Relaxed structures: Fm-3m Ag(100) on P21/c As2S3(010)

12 cells of Ag(100) on 2 of As2S3(010), with [011] along [100]; the film is strained by −0.5% and −1.8% in the plane and +1.6% along its normal. The learned potential PET-MAD placed the film on the substrate, for up to three pairs of terminations. DFT then relaxed up to 6 Å on each side of the interface, with the rest of the substrate held and the rest of the film rigid, and the same atoms of each slab alone.

The interface (Ag72As32S48), relaxed in r2SCAN+rVV10:
152
Lattice="8.5155 0 0 -0.0884 11.4716 0 0 0 43.2" pbc="T T F"
S 0.158 4.653 6.848
S 4.416 4.653 6.848
S 0.107 9.723 6.753
S 4.365 9.723 6.753
As 1.598 11.314 7.429
As 5.856 11.314 7.429
As 1.663 3.079 7.53
As 5.921 3.079 7.53
S 2.47 7.175 7.753
S 6.727 7.175 7.753
S 0.378 1.438 8.475
S 4.636 1.438 8.475
As 3.75 8.818 8.731
As 8.007 8.818 8.731
As 3.77 5.612 8.79
As 8.028 5.612 8.79
S 2.23 10.385 9.378
S 6.487 10.385 9.378
S 2.284 4.006 9.504
S 6.541 4.006 9.504
S 2.025 7.484 11.56
S 6.282 7.484 11.56
S 2.08 1.14 11.74
S 6.338 1.14 11.74
As 0.55 5.888 12.291
As 4.808 5.888 12.291
As 0.57 2.692 12.415
As 4.828 2.692 12.415
S 3.926 10.07 12.558
S 8.184 10.07 12.558
S 1.842 4.334 13.393
S 6.099 4.334 13.393
As 2.655 8.428 13.537
As 6.912 8.428 13.537
As 2.724 0.152 13.661
As 6.981 0.152 13.661
S 4.164 6.875 14.211
S 8.422 6.875 14.211
S 4.198 1.748 14.391
S 8.455 1.748 14.391
S -0.028 9.724 16.365
S 4.229 9.724 16.365
S 0.005 4.596 16.545
S 4.263 4.596 16.545
As 1.446 11.32 17.095
As 5.704 11.32 17.095
As 1.515 3.043 17.219
As 5.772 3.043 17.219
S 2.328 7.137 17.363
S 6.585 7.137 17.363
S 0.243 1.402 18.198
S 4.501 1.402 18.198
As 3.599 8.779 18.342
As 7.857 8.779 18.342
As 3.619 5.584 18.466
As 7.877 5.584 18.466
S 2.09 10.332 19.016
S 6.347 10.332 19.016
S 2.145 3.988 19.196
S 6.403 3.988 19.196
S 6.165 7.476 21.214
S 1.749 7.581 21.34
S 1.804 1.118 21.41
S 6.189 1.088 21.395
As 4.694 5.971 21.728
As 4.69 2.687 21.848
As 0.379 2.769 21.919
As 0.326 5.937 21.866
S 3.692 10.095 22.574
S 8.036 10.1 22.586
S 5.913 4.339 22.844
S 1.682 4.375 22.917
As 2.407 8.416 23.448
As 6.779 0.243 23.472
As 2.431 0.258 23.455
As 6.704 8.469 23.553
S 4.007 1.838 23.95
S 4.025 6.9 23.906
S 8.239 1.954 24.033
S 8.179 6.791 24.004
Ag 6.822 5.778 26.148
Ag 1.226 0.026 26.177
Ag 4.056 0.021 26.246
Ag 1.206 2.939 26.183
Ag 4.022 2.947 26.236
Ag 6.848 2.934 26.163
Ag 1.174 5.769 26.166
Ag 3.992 5.766 26.201
Ag 1.175 8.674 26.171
Ag 4.005 8.673 26.216
Ag 6.839 8.7 26.232
Ag 6.884 0.016 26.263
Ag 2.606 1.486 28.247
Ag 8.301 1.49 28.235
Ag 2.582 4.357 28.229
Ag 5.444 4.361 28.21
Ag 8.267 4.356 28.221
Ag 2.567 7.21 28.239
Ag 5.425 7.205 28.245
Ag 8.259 7.21 28.233
Ag 5.465 1.498 28.253
Ag 2.557 10.079 28.258
Ag 5.39 10.078 28.294
Ag 8.255 10.085 28.264
Ag 1.214 0.052 30.327
Ag 4.047 0.058 30.327
Ag 6.891 0.053 30.328
Ag 1.184 2.92 30.315
Ag 4.024 2.924 30.311
Ag 6.866 2.923 30.316
Ag 1.165 5.776 30.321
Ag 4.002 5.774 30.313
Ag 6.844 5.774 30.32
Ag 1.146 8.644 30.323
Ag 3.983 8.636 30.323
Ag 6.825 8.643 30.32
Ag 2.617 1.479 32.386
Ag 5.455 1.479 32.386
Ag 8.294 1.479 32.386
Ag 2.595 4.346 32.386
Ag 5.433 4.346 32.386
Ag 8.272 4.346 32.386
Ag 2.573 7.214 32.386
Ag 5.411 7.214 32.386
Ag 8.25 7.214 32.386
Ag 2.551 10.082 32.386
Ag 5.389 10.082 32.386
Ag 8.228 10.082 32.386
Ag 1.206 0.043 34.468
Ag 4.044 0.043 34.468
Ag 6.883 0.043 34.468
Ag 1.184 2.911 34.468
Ag 4.022 2.911 34.468
Ag 6.861 2.911 34.468
Ag 1.161 5.779 34.468
Ag 4 5.779 34.468
Ag 6.838 5.779 34.468
Ag 1.139 8.646 34.468
Ag 3.978 8.646 34.468
Ag 6.816 8.646 34.468
Ag 2.613 1.478 36.511
Ag 5.451 1.478 36.511
Ag 8.29 1.478 36.511
Ag 2.591 4.346 36.511
Ag 5.429 4.346 36.511
Ag 8.268 4.346 36.511
Ag 2.569 7.214 36.511
Ag 5.407 7.214 36.511
Ag 8.246 7.214 36.511
Ag 2.547 10.082 36.511
Ag 5.385 10.082 36.511
Ag 8.224 10.082 36.511

The strained slab of Fm-3m Ag(100) alone (Ag72), relaxed in r2SCAN+rVV10:
72
Lattice="8.5155 0 0 -0.0884 11.4716 0 0 0 24" pbc="T T F"
Ag 1.125 2.858 6.838
Ag 3.963 2.858 6.838
Ag 6.802 2.858 6.838
Ag 1.102 5.726 6.838
Ag 3.941 5.726 6.838
Ag 6.779 5.726 6.838
Ag 1.08 8.594 6.838
Ag 3.919 8.594 6.838
Ag 6.757 8.594 6.838
Ag 1.058 11.462 6.838
Ag 3.897 11.462 6.838
Ag 6.735 11.462 6.838
Ag 2.556 1.423 8.881
Ag 5.394 1.423 8.881
Ag 8.233 1.423 8.881
Ag 2.534 4.291 8.881
Ag 5.372 4.291 8.881
Ag 8.211 4.291 8.881
Ag 2.511 7.159 8.881
Ag 5.35 7.159 8.881
Ag 8.188 7.159 8.881
Ag 2.489 10.027 8.881
Ag 5.328 10.027 8.881
Ag 8.166 10.027 8.881
Ag 1.126 2.857 10.963
Ag 3.965 2.857 10.963
Ag 6.803 2.857 10.963
Ag 1.104 5.725 10.963
Ag 3.943 5.725 10.963
Ag 6.781 5.725 10.963
Ag 1.082 8.593 10.963
Ag 3.921 8.593 10.963
Ag 6.759 8.593 10.963
Ag 1.06 11.461 10.963
Ag 3.898 11.461 10.963
Ag 6.737 11.461 10.963
Ag 2.557 1.423 13.038
Ag 5.396 1.423 13.038
Ag 8.234 1.423 13.038
Ag 2.535 4.291 13.038
Ag 5.374 4.291 13.038
Ag 8.212 4.291 13.038
Ag 2.513 7.159 13.038
Ag 5.352 7.159 13.038
Ag 8.19 7.159 13.038
Ag 2.491 10.027 13.038
Ag 5.329 10.027 13.038
Ag 8.168 10.027 13.038
Ag 1.124 2.856 15.119
Ag 3.962 2.856 15.119
Ag 6.801 2.856 15.119
Ag 1.102 5.723 15.119
Ag 3.94 5.723 15.119
Ag 6.779 5.723 15.119
Ag 1.079 8.591 15.119
Ag 3.918 8.591 15.119
Ag 6.757 8.591 15.119
Ag 1.057 11.459 15.119
Ag 3.896 11.459 15.119
Ag 6.734 11.459 15.119
Ag 2.553 1.423 17.162
Ag 5.392 1.423 17.162
Ag 8.23 1.423 17.162
Ag 2.531 4.291 17.162
Ag 5.37 4.291 17.162
Ag 8.208 4.291 17.162
Ag 2.509 7.159 17.162
Ag 5.347 7.159 17.162
Ag 8.186 7.159 17.162
Ag 2.487 10.027 17.162
Ag 5.325 10.027 17.162
Ag 8.164 10.027 17.162
